Relaxed structures from a DFT study of the reaction Si-O + H2O → Si-OH + H-O of one molecule with one Si-O bond in borosilicate glass with four B to 15 Si (modelled as Si30B8O72)

They can include metastable forms, forms that only their symmetry keeps from distorting, and reference structures, such as a clean host or a free molecule. Many lattices were held, and may come from another functional. Learned potentials proposed many of the starting structures, and made any amorphous part.

A cell of the film with the gas or its products, at a minimum along the reaction's path (8 B, 2 H, 73 O and 30 Si atoms), relaxed in r2SCAN+rVV10:
113
Lattice="11.3768 0.2237 0.1267 0.2234 11.6565 -0.1698 0.1243 -0.1699 11.7415" pbc="T T T"
O 5.352 6.728 -0.017
O 6.661 11.552 -0.047
O 10.605 2.86 0.196
O 10.211 5.445 0.428
Si 6.485 5.671 0.448
Si 9.314 6.781 0.388
Si 11.272 4.256 0.688
O 10.759 10.744 0.702
O 5.799 2.34 0.769
O 3.637 3.958 0.783
O 7.826 6.426 0.898
Si 6.488 0.967 1.32
O 9.914 7.899 1.378
Si 4.966 3.496 1.562
O 5.93 4.788 1.685
O 7.999 1.167 1.82
O 0.272 3.843 2.119
O 1.279 11.023 2.267
Si 11.068 11.052 2.256
O 5.571 0.398 2.538
O 2.95 0.73 2.584
B 2.509 11.24 2.752
Si 9.716 8.434 2.886
O 10.088 0.683 2.975
O 4.489 2.821 2.95
O 8.165 8.885 3.142
O 10.646 9.726 3.103
Si 4.371 1.219 3.222
Si 8.689 1.609 3.25
O 9.475 3.051 3.371
Si 10.969 3.588 3.627
O 3.164 10.36 3.596
O 7.22 2.275 3.881
O 10.094 7.237 3.903
O 0.48 2.222 4.238
O 6.652 7.044 4.305
Si 7.289 8.527 4.446
O 6.485 4.431 4.574
O 10.924 4.847 4.632
O 8.64 0.607 4.809
O 4.374 1.035 4.831
B 6.882 3.151 4.848
O 6.136 9.613 4.754
B 2.788 9.982 4.848
Si 10.081 6.142 5.086
O 1.474 9.747 5.144
H 9.508 0.399 5.25
Si 6.989 5.789 5.278
H 7.942 0.843 5.442
O 8.591 5.652 5.483
B 3.361 1.588 5.551
O 2.185 0.89 5.684
Si 0.676 1.494 5.651
O 8.292 8.45 5.73
O 3.707 9.823 5.84
O 11.089 0.389 5.951
O 3.442 2.868 6.019
Si 5.28 9.79 6.129
O 6.885 2.764 6.186
Si 0.438 10.337 6.211
O 10.821 6.742 6.391
O 10.557 9.585 6.412
O 6.264 6.029 6.708
O 0.429 2.523 6.859
Si 9.067 9.225 6.899
O 5.773 11.14 6.888
O 3.685 6.779 7.091
O 5.597 8.545 7.126
O 8.356 10.657 7.115
O 9.21 2.805 7.287
B 3.858 3.236 7.26
O 1.652 5.591 7.385
B 3.001 5.629 7.354
Si 5.254 7.006 7.506
Si 7.623 2.657 7.606
O 3.741 4.516 7.66
O 1.061 10.537 7.674
Si 11.492 6.186 7.753
Si 7.083 11.328 7.834
Si 10.621 3.236 7.964
O 4.397 2.282 8.09
O 7.256 1.208 8.208
O 10.707 4.83 8.197
O 9.026 8.347 8.25
O 7.206 3.731 8.745
O 2.47 0.665 8.81
O 11.338 7.32 8.902
Si 1.956 10.925 8.951
O 5.384 6.75 9.096
O 3.067 9.796 9.229
O 6.811 10.609 9.243
Si 3.682 1.579 9.359
O 10.782 2.469 9.365
Si 10.049 8.125 9.493
B 7.523 3.7 10.082
O 10.436 9.578 10.066
O 4.755 0.691 10.162
B 3.805 9.192 10.202
O 3.037 2.719 10.273
O 1.02 11.057 10.26
O 3.513 5.325 10.41
Si 4.489 6.614 10.447
Si 5.834 11.05 10.45
O 3.517 7.904 10.53
O 8.452 2.822 10.576
O 9.364 7.211 10.63
Si 9.899 2.113 10.677
O 9.711 0.51 10.751
O 4.849 9.823 10.819
O 6.88 4.565 10.898
Si 10.899 10.893 10.88
Si 2.921 4.034 11.18
O 1.36 4.256 11.502

A cell of the film with the gas or its products, at a minimum along the reaction's path (8 B, 2 H, 73 O and 30 Si atoms), relaxed in r2SCAN+rVV10:
113
Lattice="11.3768 0.2237 0.1267 0.2234 11.6565 -0.1698 0.1243 -0.1699 11.7415" pbc="T T T"
O 10.712 2.842 0.159
Si 6.518 5.75 0.454
Si 9.344 6.76 0.503
O 5.601 2.486 0.641
O 10.147 5.367 0.591
Si 11.321 4.268 0.66
O 3.479 4.088 0.773
O 10.691 10.861 0.788
O 7.826 6.506 0.998
Si 6.42 1.195 1.186
Si 4.831 3.636 1.507
O 10.021 7.852 1.481
O 7.916 1.65 1.594
O 5.835 4.892 1.651
O 0.505 3.834 2.047
Si 10.966 11.145 2.349
O 1.107 11.408 2.412
O 5.663 0.626 2.513
O 2.978 0.784 2.496
B 2.414 11.403 2.768
O 4.456 2.935 2.918
Si 8.726 1.886 2.97
O 9.585 3.247 2.98
Si 9.82 8.448 2.97
O 9.722 0.611 3.125
O 10.738 9.762 3.146
Si 4.362 1.322 3.166
O 8.273 8.88 3.19
Si 11.065 3.661 3.509
O 3.012 10.45 3.558
O 10.227 7.334 4.059
O 7.674 2.054 4.216
O 0.333 2.186 4.177
O 6.9 6.95 4.256
O 6.949 4.325 4.513
O 11 4.891 4.531
Si 7.363 8.504 4.466
O 6.042 9.42 4.606
H 7.425 0.142 4.834
O 4.348 1.094 4.764
B 2.733 10.043 4.836
H 9.144 11.496 4.83
B 7.143 3.067 4.997
O 8.263 11.148 5.032
Si 10.259 6.174 5.171
O 1.456 9.746 5.207
Si 7.207 5.743 5.282
B 3.334 1.637 5.5
O 2.142 0.97 5.587
Si 0.599 1.496 5.61
O 8.787 5.718 5.667
O 3.721 9.912 5.764
O 8.201 8.483 5.865
O 11.084 0.384 5.982
O 3.462 2.887 6.026
Si 5.293 9.724 6.016
Si 0.387 10.338 6.248
O 6.79 2.805 6.294
O 11.114 6.675 6.443
O 10.517 9.565 6.421
O 6.289 5.947 6.605
O 5.943 11.029 6.72
O 0.352 2.578 6.773
O 5.539 8.471 7.02
Si 9.076 9.166 7.027
O 3.695 6.662 7.069
B 3.916 3.166 7.277
O 9.144 2.81 7.358
B 3.084 5.505 7.449
Si 5.279 6.929 7.413
O 1.752 5.395 7.639
O 8.448 10.493 7.65
Si 7.567 2.59 7.689
O 3.897 4.434 7.722
O 0.996 10.498 7.733
Si 0.23 5.89 7.753
Si 7.062 11.246 7.875
Si 10.59 3.228 7.961
O 4.35 2.143 8.083
O 7.206 1.137 8.26
O 10.693 4.815 8.251
O 9.178 8.123 8.27
O 7.129 3.658 8.835
O 2.31 0.721 8.856
O 5.457 6.72 9.009
O 11.466 7.253 9.031
Si 1.908 10.923 8.983
O 3.117 9.888 9.228
O 6.446 10.617 9.226
O 10.83 2.412 9.327
Si 3.55 1.61 9.385
Si 10.134 8.031 9.573
B 7.567 3.698 10.132
O 2.951 2.844 10.199
B 3.795 9.262 10.236
O 10.42 9.508 10.176
O 4.533 0.76 10.318
O 1.022 10.96 10.339
O 3.554 5.398 10.358
Si 4.562 6.66 10.361
O 3.583 7.939 10.427
Si 5.658 11.132 10.514
O 8.532 2.83 10.576
O 9.735 0.497 10.749
Si 9.964 2.096 10.658
O 9.45 7.134 10.726
Si 10.88 10.862 10.931
O 7.025 4.609 10.968
O 4.704 9.924 11.022
Si 2.857 4.158 11.106
O 1.288 4.42 11.37
O 5.552 6.634 11.635
O 6.747 11.539 11.635

A cell of the film after the reaction (8 B, 2 H, 73 O and 30 Si atoms), relaxed in r2SCAN+rVV10:
113
Lattice="11.3768 0.2237 0.1267 0.2234 11.6565 -0.1698 0.1243 -0.1699 11.7415" pbc="T T T"
O 5.326 6.716 0.045
O 6.643 11.575 0.01
O 10.751 2.857 0.08
O 10.157 5.398 0.358
Si 9.293 6.76 0.388
Si 6.449 5.665 0.543
O 10.953 10.394 0.549
O 3.727 3.908 0.673
Si 11.282 4.275 0.656
O 5.937 2.369 0.909
O 7.806 6.431 0.927
Si 6.549 0.95 1.402
O 9.925 7.806 1.428
Si 4.972 3.484 1.597
O 5.871 4.819 1.8
O 8.084 1.043 1.864
O 1.594 10.546 2.019
O 0.198 3.848 2.107
Si 11.374 10.743 2.059
O 3.012 0.543 2.541
O 5.636 0.413 2.63
O 10.562 0.536 2.611
B 2.695 10.982 2.671
O 4.339 2.772 2.903
Si 9.734 8.389 2.915
Si 9.163 1.226 3.039
O 10.753 9.631 3.059
Si 4.355 1.178 3.233
O 8.209 8.927 3.162
O 9.494 2.801 3.256
Si 10.906 3.521 3.591
O 3.31 10.221 3.638
O 10.081 7.22 3.969
O 0.466 2.212 4.225
O 6.762 2.359 4.234
O 6.592 7.166 4.309
O 8.617 0.504 4.405
Si 7.286 8.624 4.455
H 7.082 1.527 4.631
O 6.228 4.599 4.641
O 10.72 4.747 4.603
O 4.326 1.016 4.84
O 6.139 9.708 4.787
B 2.846 9.96 4.891
H 9.301 0.343 5.081
B 6.546 3.361 5.113
Si 9.987 6.086 5.108
O 1.513 9.733 5.108
Si 6.876 5.92 5.306
O 8.468 5.682 5.462
Si 0.639 1.457 5.632
B 3.332 1.571 5.58
O 2.153 0.883 5.679
O 8.28 8.51 5.736
O 11.076 0.343 5.894
O 3.716 9.92 5.938
O 3.446 2.829 6.09
Si 5.304 9.897 6.175
Si 0.452 10.316 6.168
O 10.772 6.59 6.422
O 10.592 9.534 6.422
O 6.634 3.184 6.472
O 6.247 6.193 6.766
O 0.379 2.464 6.855
Si 9.085 9.232 6.917
O 5.835 11.252 6.894
O 9.158 2.972 7.128
O 3.664 6.882 7.194
O 5.593 8.674 7.207
O 8.421 10.67 7.199
B 3.907 3.276 7.288
O 1.679 5.583 7.366
B 3.03 5.682 7.366
O 3.821 4.589 7.59
Si 5.237 7.139 7.585
O 1.117 10.547 7.607
Si 7.629 2.8 7.662
Si 11.508 6.109 7.778
Si 7.151 11.422 7.834
Si 10.555 3.196 7.927
O 7.349 1.299 8.16
O 4.447 2.382 8.182
O 9.017 8.274 8.217
O 10.797 4.745 8.308
O 2.557 0.652 8.757
O 7.408 3.764 8.934
O 11.333 7.257 8.907
Si 2.01 10.925 8.881
O 5.397 6.86 9.168
O 3.084 9.771 9.202
O 10.528 2.301 9.26
O 6.818 10.774 9.268
Si 3.672 1.636 9.386
Si 10.049 8.093 9.456
O 10.463 9.592 9.882
O 2.887 2.763 10.217
B 3.814 9.228 10.217
O 1.047 11.091 10.168
O 4.731 0.811 10.279
B 7.576 3.648 10.283
O 3.52 5.363 10.383
Si 4.484 6.661 10.498
Si 5.826 11.146 10.48
O 3.526 7.958 10.621
Si 9.887 2.036 10.72
O 9.364 7.267 10.661
O 8.431 2.731 10.841
O 4.85 9.898 10.804
Si 10.972 10.81 10.803
O 9.755 0.437 10.925
O 6.853 4.495 11.049
Si 2.922 4.071 11.153
O 1.4 4.371 11.582

A cell of the film with the gas or its products, at a minimum along the reaction's path (8 B, 2 H, 73 O and 30 Si atoms), relaxed in r2SCAN+rVV10:
113
Lattice="11.3768 0.2237 0.1267 0.2234 11.6565 -0.1698 0.1243 -0.1699 11.7415" pbc="T T T"
O 10.689 2.793 0.144
Si 9.313 6.73 0.417
O 10.105 5.331 0.463
Si 6.504 5.74 0.478
O 5.636 2.476 0.684
Si 11.26 4.218 0.669
O 3.514 4.107 0.824
O 10.7 10.742 0.762
O 7.812 6.523 0.983
Si 6.429 1.161 1.22
O 10.018 7.808 1.393
Si 4.865 3.632 1.546
O 7.903 1.504 1.739
O 5.856 4.896 1.697
O 0.307 3.798 2.09
Si 11.053 11.023 2.311
O 1.235 11.138 2.275
O 5.564 0.567 2.486
O 2.926 0.812 2.532
B 2.479 11.331 2.737
O 4.463 2.932 2.948
Si 9.825 8.345 2.899
O 9.963 0.557 3.1
O 8.266 8.845 3.14
O 10.745 9.642 3.115
Si 4.322 1.33 3.183
Si 8.632 1.537 3.211
O 9.485 2.972 3.214
H 8.229 10.623 3.222
Si 10.95 3.507 3.569
O 3.138 10.448 3.565
H 7.062 11.538 3.742
O 8.03 11.479 3.654
O 10.141 7.172 3.947
O 0.451 2.142 4.199
O 6.795 6.949 4.241
O 7.539 2.05 4.372
Si 7.361 8.445 4.437
O 6.766 4.33 4.457
O 10.889 4.751 4.598
O 6.153 9.501 4.649
O 4.357 1.09 4.779
B 2.789 10.018 4.816
B 7.021 3.108 5.028
Si 10.148 6.069 5.128
O 1.491 9.775 5.145
Si 7.083 5.707 5.25
B 3.361 1.644 5.537
O 8.66 5.672 5.619
O 2.195 0.954 5.703
Si 0.648 1.484 5.654
O 8.315 8.459 5.744
O 3.748 9.81 5.758
O 11.128 0.382 6.044
O 3.485 2.921 6.002
Si 5.317 9.728 6.043
Si 0.452 10.333 6.241
O 6.695 3.005 6.367
O 10.966 6.654 6.389
O 10.606 9.527 6.435
O 6.212 5.946 6.595
O 0.362 2.579 6.799
O 5.857 11.072 6.765
Si 9.112 9.205 6.926
O 5.608 8.473 7.03
O 3.662 6.732 7.077
O 8.425 10.626 7.211
O 9.126 2.853 7.292
B 3.882 3.221 7.267
B 3.025 5.572 7.414
Si 5.25 6.942 7.43
O 1.687 5.481 7.537
Si 7.557 2.673 7.676
O 3.813 4.49 7.711
O 1.095 10.451 7.715
Si 11.527 6.126 7.812
Si 7.098 11.308 7.79
Si 10.562 3.226 7.943
O 4.321 2.208 8.082
O 7.213 1.194 8.195
O 10.675 4.811 8.248
O 9.057 8.277 8.252
O 2.33 0.722 8.903
O 7.174 3.693 8.877
O 11.359 7.281 8.938
O 5.413 6.712 9.024
Si 1.952 10.905 8.99
O 3.185 9.899 9.234
O 6.72 10.627 9.202
O 10.734 2.397 9.309
Si 3.596 1.598 9.391
Si 10.052 8.06 9.517
O 10.401 9.504 10.135
O 4.656 0.696 10.189
B 7.564 3.669 10.185
B 3.873 9.241 10.209
O 3.039 2.785 10.303
O 1.035 10.914 10.324
O 3.501 5.383 10.387
Si 4.521 6.637 10.383
Si 5.807 11.101 10.439
O 3.572 7.941 10.456
O 8.465 2.744 10.644
Si 9.92 2.05 10.665
O 9.367 7.137 10.651
O 9.738 0.448 10.75
O 4.888 9.848 10.901
Si 10.893 10.822 10.921
O 7.026 4.585 11.015
Si 2.865 4.121 11.166
O 1.293 4.336 11.447
O 6.79 11.531 11.639
O 5.519 6.598 11.651

A cell of the film with the gas or its products, at a minimum along the reaction's path (8 B, 2 H, 73 O and 30 Si atoms), relaxed in r2SCAN+rVV10:
113
Lattice="11.3768 0.2237 0.1267 0.2234 11.6565 -0.1698 0.1243 -0.1699 11.7415" pbc="T T T"
O 10.706 2.813 0.109
Si 6.498 5.732 0.41
Si 9.326 6.727 0.467
O 5.606 2.474 0.603
Si 11.299 4.24 0.628
O 10.112 5.325 0.569
O 3.462 4.046 0.719
O 10.643 10.828 0.751
O 7.803 6.491 0.955
Si 6.405 1.169 1.141
O 10.009 7.816 1.444
Si 4.816 3.614 1.462
O 7.904 1.601 1.562
O 5.806 4.881 1.608
O 0.484 3.795 2.012
Si 10.943 11.11 2.308
O 1.079 11.393 2.344
O 5.634 0.597 2.459
O 2.951 0.764 2.453
B 2.382 11.384 2.717
Si 8.704 1.84 2.943
O 4.438 2.91 2.872
Si 9.814 8.414 2.933
O 9.57 3.196 2.951
O 9.693 0.56 3.108
Si 4.338 1.297 3.118
O 10.741 9.723 3.105
O 8.272 8.859 3.159
Si 11.049 3.619 3.475
O 2.967 10.427 3.51
O 10.218 7.299 4.023
O 0.328 2.15 4.142
O 7.645 2.018 4.183
O 6.898 6.917 4.205
Si 7.351 8.473 4.423
O 6.939 4.296 4.47
O 10.979 4.851 4.495
O 6.024 9.38 4.552
O 4.33 1.061 4.714
H 9.127 11.432 4.719
B 2.699 10.02 4.791
H 7.409 0.115 4.868
B 7.123 3.039 4.959
O 8.265 11.114 5.022
Si 10.247 6.139 5.136
Si 7.196 5.715 5.239
O 1.425 9.726 5.176
B 3.327 1.605 5.465
O 2.133 0.946 5.566
Si 0.59 1.472 5.583
O 8.774 5.689 5.634
O 3.699 9.88 5.704
O 8.176 8.448 5.83
O 11.07 0.367 5.967
O 3.471 2.852 5.994
Si 5.27 9.694 5.957
Si 0.358 10.315 6.222
O 6.764 2.787 6.257
O 11.108 6.641 6.403
O 10.48 9.553 6.393
O 6.271 5.925 6.556
O 5.925 11.005 6.646
O 0.338 2.567 6.734
O 3.675 6.624 7.019
O 5.51 8.447 6.97
Si 9.045 9.131 6.997
O 9.124 2.799 7.308
B 3.907 3.13 7.251
B 3.071 5.467 7.411
Si 5.256 6.903 7.363
Si 7.551 2.564 7.646
O 1.74 5.353 7.606
O 3.888 4.401 7.69
Si 0.221 5.86 7.716
O 8.389 10.428 7.652
O 0.968 10.457 7.709
Si 7.018 11.221 7.827
Si 10.57 3.207 7.919
O 4.324 2.106 8.066
O 7.198 1.104 8.201
O 10.676 4.793 8.222
O 9.171 8.074 8.228
O 2.267 0.696 8.822
O 7.111 3.622 8.801
O 5.433 6.698 8.96
O 11.464 7.228 8.991
Si 1.879 10.893 8.956
O 3.098 9.871 9.196
O 6.345 10.629 9.165
O 10.8 2.378 9.278
Si 3.498 1.591 9.361
Si 10.125 7.995 9.533
O 2.883 2.84 10.141
B 7.549 3.67 10.098
O 10.394 9.476 10.136
B 3.769 9.242 10.207
O 4.458 0.756 10.333
O 3.533 5.379 10.319
Si 4.541 6.64 10.315
O 0.996 10.924 10.314
O 3.563 7.918 10.387
O 8.515 2.805 10.548
Si 5.601 11.127 10.484
Si 9.945 2.067 10.616
O 9.713 0.468 10.707
O 9.45 7.093 10.687
O 7.008 4.588 10.928
Si 10.85 10.83 10.895
O 4.669 9.906 11.004
Si 2.826 4.144 11.065
O 1.263 4.423 11.351
O 5.537 6.617 11.585
O 6.722 11.524 11.579

A cell of the film with the gas or its products, at a minimum along the reaction's path (8 B, 2 H, 73 O and 30 Si atoms), relaxed in r2SCAN+rVV10:
113
Lattice="11.3768 0.2237 0.1267 0.2234 11.6565 -0.1698 0.1243 -0.1699 11.7415" pbc="T T T"
O 5.214 6.635 0.026
O 10.579 2.753 0.127
Si 9.209 6.674 0.331
O 10.043 5.299 0.406
Si 6.37 5.596 0.461
O 5.615 2.346 0.704
Si 11.156 4.16 0.679
O 10.78 10.599 0.681
O 3.533 4.082 0.772
O 7.709 6.385 0.851
Si 6.434 1.05 1.241
O 9.83 7.772 1.323
Si 4.807 3.49 1.543
O 5.85 4.719 1.728
O 7.899 1.418 1.823
O 1.674 10.326 1.837
O 0.105 3.732 2.123
Si 11.446 10.632 2.142
O 2.971 0.434 2.454
O 5.598 0.425 2.495
B 2.699 10.842 2.561
Si 9.719 8.281 2.845
O 4.245 2.723 2.851
O 10.851 9.404 3.019
O 10.877 0.336 3.096
Si 4.288 1.119 3.135
O 8.228 8.899 3.157
Si 8.196 1.811 3.375
O 9.447 2.796 3.459
O 3.296 10.137 3.58
Si 10.903 3.454 3.668
H 10.221 0.233 3.81
O 6.883 2.575 3.933
O 9.982 7.054 3.851
O 8.482 0.502 4.311
O 0.526 2.217 4.298
O 6.557 7.158 4.345
H 7.954 11.576 4.324
Si 7.325 8.578 4.461
O 4.342 0.968 4.74
O 6.067 4.622 4.712
O 10.76 4.71 4.663
O 6.242 9.732 4.802
B 2.847 9.932 4.85
B 6.554 3.378 4.98
Si 9.927 6.016 5.08
O 1.517 9.767 5.106
Si 6.825 5.902 5.337
O 8.407 5.563 5.403
B 3.406 1.583 5.521
Si 0.71 1.47 5.709
O 8.347 8.412 5.713
O 2.238 0.919 5.753
O 3.584 2.869 5.946
O 3.744 9.882 5.872
O 11.158 0.378 6.043
Si 5.319 9.884 6.152
Si 0.483 10.321 6.217
O 6.723 2.993 6.28
O 10.647 6.62 6.393
O 10.617 9.536 6.424
O 6.272 6.185 6.827
O 0.453 2.511 6.913
Si 9.11 9.209 6.884
O 5.804 11.253 6.873
O 9.2 2.957 7.109
O 3.661 6.852 7.086
O 8.374 10.628 7.063
B 3.853 3.27 7.219
O 1.618 5.66 7.223
O 5.587 8.655 7.182
B 2.97 5.686 7.277
Si 7.654 2.738 7.558
O 3.69 4.56 7.579
Si 5.199 7.129 7.575
Si 11.457 6.146 7.714
O 1.148 10.422 7.676
Si 7.156 11.392 7.771
Si 10.579 3.219 7.932
O 7.375 1.259 8.12
O 4.327 2.337 8.109
O 9.006 8.322 8.229
O 10.778 4.782 8.279
O 2.41 0.69 8.846
O 7.32 3.734 8.793
O 11.321 7.288 8.856
Si 1.962 10.91 8.965
O 5.253 6.863 9.165
O 6.857 10.702 9.194
O 10.528 2.357 9.286
O 3.131 9.859 9.302
Si 3.627 1.613 9.37
Si 10.021 8.055 9.464
O 4.724 0.713 10.137
B 7.48 3.626 10.148
O 10.41 9.495 10.059
O 0.973 11.021 10.237
O 2.993 2.751 10.302
B 3.84 9.25 10.29
O 3.326 5.406 10.384
Si 5.868 11.106 10.395
Si 4.354 6.658 10.506
O 9.323 7.107 10.572
Si 9.781 2.002 10.675
O 8.318 2.698 10.72
O 3.473 8 10.694
O 9.643 0.397 10.791
O 4.949 9.843 10.829
O 6.764 4.48 10.92
Si 10.875 10.804 10.869
Si 2.801 4.087 11.168
O 1.24 4.239 11.525
O 6.841 11.472 11.626

A cell of the film after the reaction (8 B, 2 H, 73 O and 30 Si atoms), relaxed in r2SCAN+rVV10:
113
Lattice="11.3768 0.2237 0.1267 0.2234 11.6565 -0.1698 0.1243 -0.1699 11.7415" pbc="T T T"
O 5.238 6.653 0.044
O 6.668 11.573 -0.036
O 10.071 5.362 0.357
Si 9.216 6.729 0.375
Si 6.38 5.606 0.505
Si 11.176 4.219 0.628
O 10.895 10.425 0.557
O 3.581 3.99 0.737
O 5.713 2.32 0.8
O 7.726 6.391 0.896
Si 6.427 0.963 1.343
O 9.851 7.777 1.413
Si 4.844 3.46 1.571
O 5.834 4.733 1.763
O 7.895 1.232 1.958
O 1.671 10.272 1.954
Si 11.441 10.671 2.043
O 11.464 3.993 2.208
O 5.497 0.367 2.539
O 2.879 0.449 2.586
O 10.811 0.507 2.68
B 2.696 10.816 2.656
H 0.101 0.871 2.944
O 4.235 2.719 2.877
Si 9.695 8.373 2.899
O 10.723 9.608 3.031
Si 4.247 1.122 3.206
O 8.176 8.912 3.163
O 9.329 2.955 3.346
Si 8.236 1.764 3.461
Si 10.8 3.541 3.603
O 3.341 10.113 3.645
O 6.876 2.449 4.027
O 10.056 7.208 3.957
O 0.338 2.157 4.185
O 6.558 7.149 4.316
H 9.488 0.243 4.55
O 8.594 0.611 4.529
Si 7.266 8.603 4.462
O 6.156 4.594 4.65
O 10.776 4.776 4.619
O 4.309 1.02 4.818
O 6.124 9.686 4.803
B 2.857 9.9 4.903
B 6.554 3.337 5.002
Si 9.962 6.082 5.103
O 1.52 9.69 5.103
Si 6.847 5.899 5.302
O 8.443 5.625 5.401
O 2.123 0.912 5.617
Si 0.59 1.429 5.616
B 3.311 1.584 5.551
O 8.274 8.464 5.729
O 11.092 0.289 5.881
O 3.708 9.909 5.963
O 3.427 2.835 6.072
Si 5.298 9.875 6.194
Si 0.454 10.272 6.166
O 6.621 3.034 6.337
O 10.698 6.587 6.444
O 10.601 9.48 6.416
O 0.328 2.453 6.818
O 6.255 6.166 6.78
Si 9.086 9.197 6.903
O 5.827 11.229 6.906
O 9.115 3.013 7.095
O 3.656 6.859 7.147
O 5.582 8.644 7.22
O 8.427 10.634 7.172
B 3.87 3.268 7.282
O 1.644 5.607 7.321
B 2.996 5.676 7.339
Si 7.585 2.756 7.585
O 3.764 4.574 7.603
Si 5.22 7.106 7.582
O 1.116 10.504 7.608
Si 11.475 6.098 7.776
Si 7.169 11.393 7.808
Si 10.51 3.186 7.903
O 7.362 1.269 8.142
O 4.41 2.366 8.167
O 8.999 8.249 8.21
O 10.794 4.72 8.308
O 2.495 0.668 8.758
O 7.284 3.735 8.842
O 11.305 7.229 8.923
Si 1.972 10.928 8.893
O 10.462 2.266 9.218
O 5.332 6.813 9.166
O 3.073 9.813 9.249
O 6.856 10.733 9.243
Si 3.655 1.608 9.377
Si 10.014 8.064 9.459
O 10.432 9.555 9.902
O 4.718 0.733 10.213
B 7.473 3.62 10.191
B 3.81 9.221 10.229
O 0.981 11.097 10.159
O 2.923 2.727 10.266
O 3.407 5.36 10.374
Si 5.848 11.1 10.438
Si 4.408 6.633 10.493
O 9.305 7.233 10.647
O 3.485 7.955 10.618
Si 9.785 1.999 10.665
O 8.328 2.697 10.745
O 4.894 9.839 10.789
Si 10.91 10.803 10.797
O 9.661 0.401 10.875
O 6.774 4.472 10.979
Si 2.834 4.063 11.154
O 1.289 4.3 11.534
O 10.756 2.647 11.782

A cell of the film with the gas or its products, at a minimum along the reaction's path (8 B, 2 H, 73 O and 30 Si atoms), relaxed in r2SCAN+rVV10:
113
Lattice="11.9836 0.0909 0.2505 0.0905 11.5842 0.0179 0.25 0.0179 11.8101" pbc="T T T"
Si 3.305 8.376 0.102
Si 0.627 1.653 0.177
Si 1.022 10.261 0.209
O 11.01 1.914 0.335
O 10.178 5.752 0.328
Si 10.135 10.12 0.318
O 6.65 8.128 0.401
O 8.839 2.731 0.519
O 1.028 0.193 0.737
O 2.32 9.484 0.738
O 11.588 9.714 0.95
B 10.03 2.432 1.125
O 1.271 2.768 1.129
Si 8.053 8.178 1.153
O 3.752 7.339 1.257
O 9.352 11.109 1.357
B 9.71 6.087 1.554
O 8.503 6.731 1.7
O 10.271 2.674 2.439
O 7.906 9.178 2.42
O 3.459 2.945 2.529
Si 1.836 2.954 2.614
O 10.459 5.751 2.615
Si 8.689 10.553 2.75
Si 3.754 7.357 2.868
O 5.823 3.918 3.113
O 1.325 4.393 3.149
O 2.64 6.319 3.347
O 3.343 8.828 3.385
O 7.65 11.602 3.372
O 5.36 1.332 3.461
Si 4.729 2.795 3.506
O 5.215 6.982 3.453
O 1.325 1.809 3.621
O 8.036 3.294 3.655
B 7.039 4.211 3.686
O 9.851 10.24 3.798
Si 9.625 3.074 3.867
B 2.086 5.234 3.908
B 10.671 5.581 3.945
O 5.36 10.38 4.043
O 0.247 11.081 4.022
Si 6.169 0.138 4.152
O 2.891 11.303 4.174
O 7.191 5.41 4.324
Si 3.821 10.003 4.359
Si 1.382 0.438 4.45
O 10.336 4.38 4.514
O 11.272 6.566 4.671
O 9.903 1.81 4.815
Si 5.959 6.386 4.761
O 4.252 3.066 5.032
Si 10.924 10.511 4.957
O 2.364 4.898 5.22
O 11.343 9.119 5.63
O 6.441 0.386 5.738
O 4.882 5.572 5.653
O 6.557 7.557 5.681
O 9.186 7.696 5.671
Si 3.79 4.396 5.821
O 1.585 7.569 5.793
Si 10.811 7.608 5.815
H 2.353 8.157 5.754
H 1.933 6.677 5.936
O 3.684 9.447 5.885
O 1.232 0.726 6.03
B 9.776 1.179 6.016
O 10.289 11.467 6.121
Si 7.856 8.135 6.449
O 7.691 9.743 6.492
Si 6.777 10.964 7.022
O 9.241 1.827 7.087
O 3.603 4.009 7.342
O 11.18 7.047 7.28
Si 3.882 9.857 7.453
Si 1.499 0.461 7.593
O 5.387 10.411 7.637
O 2.821 11.014 7.814
O 7.962 7.593 7.962
O 7.459 0.199 8.159
O 1.889 1.905 8.207
O 7.08 2.825 8.198
Si 8.191 1.635 8.296
O 3.633 8.551 8.354
O 1.453 7.06 8.514
O 12.232 11.528 8.553
O 6.798 5.394 8.746
Si 11.857 7.432 8.683
Si 3.648 4.391 8.898
O 3.754 5.988 9.025
O 11.58 8.996 8.997
Si 2.897 7.346 9.146
Si 7.431 6.794 9.244
Si 6.529 3.894 9.29
B 1.871 2.482 9.44
O 2.356 3.749 9.63
O 4.956 3.709 9.556
Si 11.915 10.415 9.678
O 8.911 1.77 9.75
O 11.202 6.458 9.781
O 6.301 7.712 9.953
O 9.863 4.179 10.187
O 8.624 6.517 10.296
O 1.249 10.222 10.388
O 1.394 1.761 10.477
Si 10.024 5.748 10.58
O 7.324 3.642 10.68
O 2.757 7.656 10.724
O 10.664 10.795 10.667
Si 8.836 3.047 10.756
B 6.068 8.304 11.154
O 4.916 9.036 11.315
O 9.473 8.802 11.994
